Relaxed structures from a DFT study of the reaction TiBr4* → TiBr3* + Br* on Si-terminated C54-TiSi2(111) precovered with 8.8 Br per nm²

They can include metastable forms and reference structures, such as a clean host or a free molecule. Learned potentials proposed many of the starting structures, and made any amorphous part.

A slab (Br12Si48Ti24), relaxed in rev-vdW-DF2 with the first 30 atoms held:
84
Lattice="11.8869 0 0 -3.2621 11.4608 0 0 0 27.5" pbc="T T F"
Si 0.07 2.651 6
Si 6.014 2.651 6
Si 2.945 6.471 6
Si 8.889 6.471 6
Si -0.123 10.292 6
Si 5.82 10.292 6
Si 3.042 1.896 6.934
Si 8.986 1.896 6.934
Si -0.026 5.716 6.934
Si 5.917 5.716 6.934
Si 2.849 9.536 6.934
Si 8.792 9.536 6.934
Ti 5.072 0.384 7.256
Ti 11.016 0.384 7.256
Ti 2.004 4.204 7.256
Ti 7.947 4.204 7.256
Ti -1.065 8.024 7.256
Ti 4.879 8.024 7.256
Ti -0.968 3.448 8.19
Ti 4.975 3.448 8.19
Ti 1.907 7.269 8.19
Ti 7.85 7.269 8.19
Ti -1.162 11.089 8.19
Ti 4.782 11.089 8.19
Si 1.062 1.936 8.512
Si 7.005 1.936 8.512
Si 3.937 5.757 8.512
Si 9.88 5.757 8.512
Si 0.868 9.577 8.512
Si 6.812 9.577 8.512
Si 3.96 1.188 9.43
Si 9.897 1.249 9.429
Si 0.889 5.03 9.43
Si 3.794 8.85 9.441
Si -2.138 8.851 9.407
Si 6.847 5.007 9.451
Si 8.62 11.161 9.643
Si 2.866 3.458 9.716
Si 8.86 3.493 9.729
Si -0.14 7.306 9.727
Si 5.747 7.272 9.681
Si 2.735 11.112 9.724
Si 5.799 2.604 10.429
Si -0.036 2.655 10.628
Si 2.848 6.47 10.562
Si 8.851 6.532 10.579
Si 5.831 10.468 10.683
Si 0.002 10.345 10.819
Ti 1.976 1.103 11.01
Ti 7.705 8.774 10.982
Ti 7.878 1.218 11.085
Ti 4.836 4.918 11.117
Ti -1.071 4.985 11.151
Ti 1.909 8.742 11.246
Si -2.164 10.167 11.679
Ti 10.996 0.409 11.94
Si 6.797 6.492 11.925
Ti 5.085 0.462 11.975
Ti 1.817 4.132 11.981
Ti 7.957 4.314 11.99
Ti -1.133 7.903 12.002
Ti 4.771 7.892 12.006
Si 3.847 10.215 11.988
Si 9.799 2.59 12.094
Si 0.968 6.455 12.13
Si 3.76 2.612 12.237
Si 5.968 3.02 12.726
Si 3.131 6.204 13.17
Si 6.556 9.299 13.2
Si -0.164 3.13 13.258
Si 8.805 8.638 13.407
Br 1.134 0.384 13.543
Br 9.718 5.755 13.455
Br 7.22 0.512 13.616
Si 1.672 9.261 13.791
Br 2.811 3.081 14.4
Br 0.804 11.413 14.388
Br 6.766 11.141 14.601
Br 7.179 3.784 14.679
Br 5.821 7.558 14.656
Br -0.171 8.075 14.714
Br -0.63 3.195 15.513
Br 2.943 6.071 15.484
Br 3.047 9.402 15.635
